Relaxed structures: P42/mnm TiO2(100) on P-3m1 CaI2(0001)

5 cells of TiO2(100) on 4 of CaI2(0001), with [010] along [11-20]; the film is strained by +4.8% and −2.5% in the plane and −0.9% along its normal. The learned potential PET-MAD placed the film on the substrate, for up to three pairs of terminations. DFT then relaxed up to 6 Å on each side of the interface, with the rest of the substrate held and the rest of the film rigid, and the same atoms of each slab alone.

The interface (12 Ca, 24 I, 80 O and 40 Ti atoms), relaxed in r2SCAN+rVV10:
156
Lattice="4.4726 0 0 0 15.4937 0 0 0 51.84" pbc="T T F"
I 2.234 1.289 6.797
I 4.471 5.162 6.797
I 2.234 9.035 6.797
I 4.471 12.909 6.797
Ca 2.233 3.868 8.563
Ca 4.469 7.742 8.563
Ca 2.233 11.615 8.563
Ca 4.469 15.489 8.563
I 4.472 2.583 10.341
I 2.236 6.456 10.341
I 4.472 10.33 10.341
I 2.236 14.203 10.341
I 2.236 1.291 13.805
I 0 5.165 13.805
I 2.236 9.038 13.805
I 0 12.911 13.805
Ca 0 0 15.584
Ca 2.236 3.873 15.584
Ca 0 7.747 15.584
Ca 2.236 11.62 15.584
I 0 2.582 17.363
I 2.236 6.456 17.363
I 0 10.329 17.363
I 2.236 14.202 17.363
I 2.256 9.054 20.747
I 2.248 1.276 20.775
I 0.003 5.123 20.779
I 0 12.893 20.789
Ca 0.031 7.748 22.494
Ca 0.021 15.483 22.545
Ca 2.228 3.839 22.562
Ca 2.227 11.602 22.565
I 2.288 6.461 24.236
I 4.444 10.307 24.335
I 2.277 14.191 24.298
I 4.443 2.548 24.351
O 1.55 3.354 27.347
O 1.548 9.534 27.348
O 1.518 0.255 27.353
O 1.482 6.444 27.397
O 1.519 12.632 27.352
Ti 2.037 14.19 28.243
Ti 2.044 1.797 28.251
Ti 2.041 4.897 28.267
Ti 2.041 7.99 28.267
Ti 2.044 11.09 28.251
O 3.228 0.245 29.054
O 3.229 3.343 29.071
O 3.237 6.444 29.053
O 3.229 9.544 29.07
O 3.228 12.642 29.054
O 0.897 1.798 29.643
O 0.897 11.09 29.643
O 0.898 14.191 29.638
O 0.899 4.887 29.66
O 0.899 8.001 29.66
Ti 4.344 0.253 30.507
Ti 4.345 3.349 30.514
Ti 4.344 6.45 30.518
Ti 4.346 9.551 30.514
Ti 4.343 12.648 30.508
O 3.556 1.792 31.382
O 3.552 4.899 31.383
O 3.552 7.992 31.382
O 3.556 11.099 31.382
O 3.556 14.193 31.376
O 1.325 0.246 31.896
O 1.325 3.344 31.903
O 1.323 6.445 31.9
O 1.325 9.545 31.903
O 1.325 12.644 31.896
Ti 2.151 1.792 32.785
Ti 2.151 4.89 32.785
Ti 2.151 7.989 32.785
Ti 2.151 11.088 32.785
Ti 2.151 14.186 32.785
O 3.019 0.246 33.677
O 3.019 3.345 33.677
O 3.019 6.444 33.677
O 3.019 9.542 33.677
O 3.019 12.641 33.677
O 0.78 1.799 34.166
O 0.78 4.898 34.166
O 0.78 7.996 34.166
O 0.78 11.095 34.166
O 0.78 14.194 34.166
Ti 4.387 0.243 35.057
Ti 4.387 3.342 35.057
Ti 4.387 6.441 35.057
Ti 4.387 9.539 35.057
Ti 4.387 12.638 35.057
O 3.518 1.789 35.951
O 3.518 4.888 35.951
O 3.518 7.987 35.951
O 3.518 11.085 35.951
O 3.518 14.184 35.951
O 1.283 0.238 36.438
O 1.283 3.336 36.438
O 1.283 6.435 36.438
O 1.283 9.534 36.438
O 1.283 12.633 36.438
Ti 2.151 1.792 37.33
Ti 2.151 4.89 37.33
Ti 2.151 7.989 37.33
Ti 2.151 11.088 37.33
Ti 2.151 14.186 37.33
O 3.019 0.246 38.222
O 3.019 3.345 38.222
O 3.019 6.444 38.222
O 3.019 9.542 38.222
O 3.019 12.641 38.222
O 0.78 1.799 38.711
O 0.78 4.898 38.711
O 0.78 7.996 38.711
O 0.78 11.095 38.711
O 0.78 14.194 38.711
Ti 4.387 0.243 39.602
Ti 4.387 3.342 39.602
Ti 4.387 6.441 39.602
Ti 4.387 9.539 39.602
Ti 4.387 12.638 39.602
O 3.577 1.797 40.497
O 3.577 4.896 40.497
O 3.577 7.995 40.497
O 3.577 11.094 40.497
O 3.577 14.192 40.497
O 1.328 0.248 41.006
O 1.328 3.346 41.006
O 1.328 6.445 41.006
O 1.328 9.544 41.006
O 1.328 12.643 41.006
Ti 2.101 1.796 41.874
Ti 2.101 4.895 41.874
Ti 2.101 7.994 41.874
Ti 2.101 11.093 41.874
Ti 2.101 14.191 41.874
O 3.13 0.246 42.756
O 3.13 3.344 42.756
O 3.13 6.443 42.756
O 3.13 9.542 42.756
O 3.13 12.641 42.756
O 1 1.8 43.331
O 1 4.899 43.331
O 1 7.997 43.331
O 1 11.096 43.331
O 1 14.195 43.331
Ti 4.278 0.237 44.139
Ti 4.278 3.336 44.139
Ti 4.278 6.435 44.139
Ti 4.278 9.534 44.139
Ti 4.278 12.632 44.139
O 3.779 1.793 45.049
O 3.779 4.892 45.049
O 3.779 7.99 45.049
O 3.779 11.089 45.049
O 3.779 14.188 45.049

The strained slab of P42/mnm TiO2(100) alone (80 O and 40 Ti atoms), relaxed in r2SCAN+rVV10:
120
Lattice="4.4726 0 0 0 15.4937 0 0 0 30.72" pbc="T T F"
O 1.531 0.249 6.51
O 1.531 3.348 6.51
O 1.531 6.447 6.51
O 1.531 9.545 6.51
O 1.531 12.644 6.51
Ti 2.031 1.797 7.416
Ti 2.031 4.896 7.416
Ti 2.031 7.995 7.416
Ti 2.031 11.094 7.416
Ti 2.031 14.193 7.416
O 3.216 0.251 8.231
O 3.216 3.35 8.231
O 3.216 6.448 8.231
O 3.216 9.547 8.231
O 3.216 12.646 8.231
O 0.884 1.799 8.806
O 0.884 4.898 8.806
O 0.884 7.997 8.806
O 0.884 11.095 8.806
O 0.884 14.194 8.806
Ti 4.334 0.249 9.677
Ti 4.334 3.347 9.677
Ti 4.334 6.446 9.677
Ti 4.334 9.545 9.677
Ti 4.334 12.644 9.677
O 3.548 1.799 10.549
O 3.548 4.898 10.549
O 3.548 7.996 10.549
O 3.548 11.095 10.549
O 3.548 14.194 10.549
O 1.318 0.25 11.063
O 1.318 3.349 11.063
O 1.318 6.448 11.063
O 1.318 9.546 11.063
O 1.318 12.645 11.063
Ti 2.141 1.794 11.951
Ti 2.141 4.893 11.951
Ti 2.141 7.992 11.951
Ti 2.141 11.091 11.951
Ti 2.141 14.189 11.951
O 3.01 0.249 12.843
O 3.01 3.348 12.843
O 3.01 6.447 12.843
O 3.01 9.545 12.843
O 3.01 12.644 12.843
O 0.771 1.802 13.332
O 0.771 4.901 13.332
O 0.771 7.999 13.332
O 0.771 11.098 13.332
O 0.771 14.197 13.332
Ti 4.378 0.246 14.223
Ti 4.378 3.345 14.223
Ti 4.378 6.444 14.223
Ti 4.378 9.542 14.223
Ti 4.378 12.641 14.223
O 3.508 1.792 15.116
O 3.508 4.891 15.116
O 3.508 7.989 15.116
O 3.508 11.088 15.116
O 3.508 14.187 15.116
O 1.274 0.241 15.603
O 1.274 3.339 15.603
O 1.274 6.438 15.603
O 1.274 9.537 15.603
O 1.274 12.636 15.603
Ti 2.141 1.794 16.496
Ti 2.141 4.893 16.496
Ti 2.141 7.992 16.496
Ti 2.141 11.091 16.496
Ti 2.141 14.189 16.496
O 3.01 0.249 17.387
O 3.01 3.348 17.387
O 3.01 6.447 17.387
O 3.01 9.545 17.387
O 3.01 12.644 17.387
O 0.771 1.802 17.877
O 0.771 4.901 17.877
O 0.771 7.999 17.877
O 0.771 11.098 17.877
O 0.771 14.197 17.877
Ti 4.378 0.246 18.767
Ti 4.378 3.345 18.767
Ti 4.378 6.444 18.767
Ti 4.378 9.542 18.767
Ti 4.378 12.641 18.767
O 3.568 1.8 19.663
O 3.568 4.899 19.663
O 3.568 7.998 19.663
O 3.568 11.097 19.663
O 3.568 14.195 19.663
O 1.318 0.251 20.171
O 1.318 3.349 20.171
O 1.318 6.448 20.171
O 1.318 9.547 20.171
O 1.318 12.646 20.171
Ti 2.092 1.8 21.04
Ti 2.092 4.898 21.04
Ti 2.092 7.997 21.04
Ti 2.092 11.096 21.04
Ti 2.092 14.194 21.04
O 3.121 0.249 21.922
O 3.121 3.347 21.922
O 3.121 6.446 21.922
O 3.121 9.545 21.922
O 3.121 12.644 21.922
O 0.991 1.803 22.497
O 0.991 4.902 22.497
O 0.991 8 22.497
O 0.991 11.099 22.497
O 0.991 14.198 22.497
Ti 4.269 0.24 23.305
Ti 4.269 3.339 23.305
Ti 4.269 6.438 23.305
Ti 4.269 9.537 23.305
Ti 4.269 12.635 23.305
O 3.77 1.796 24.215
O 3.77 4.895 24.215
O 3.77 7.993 24.215
O 3.77 11.092 24.215
O 3.77 14.191 24.215
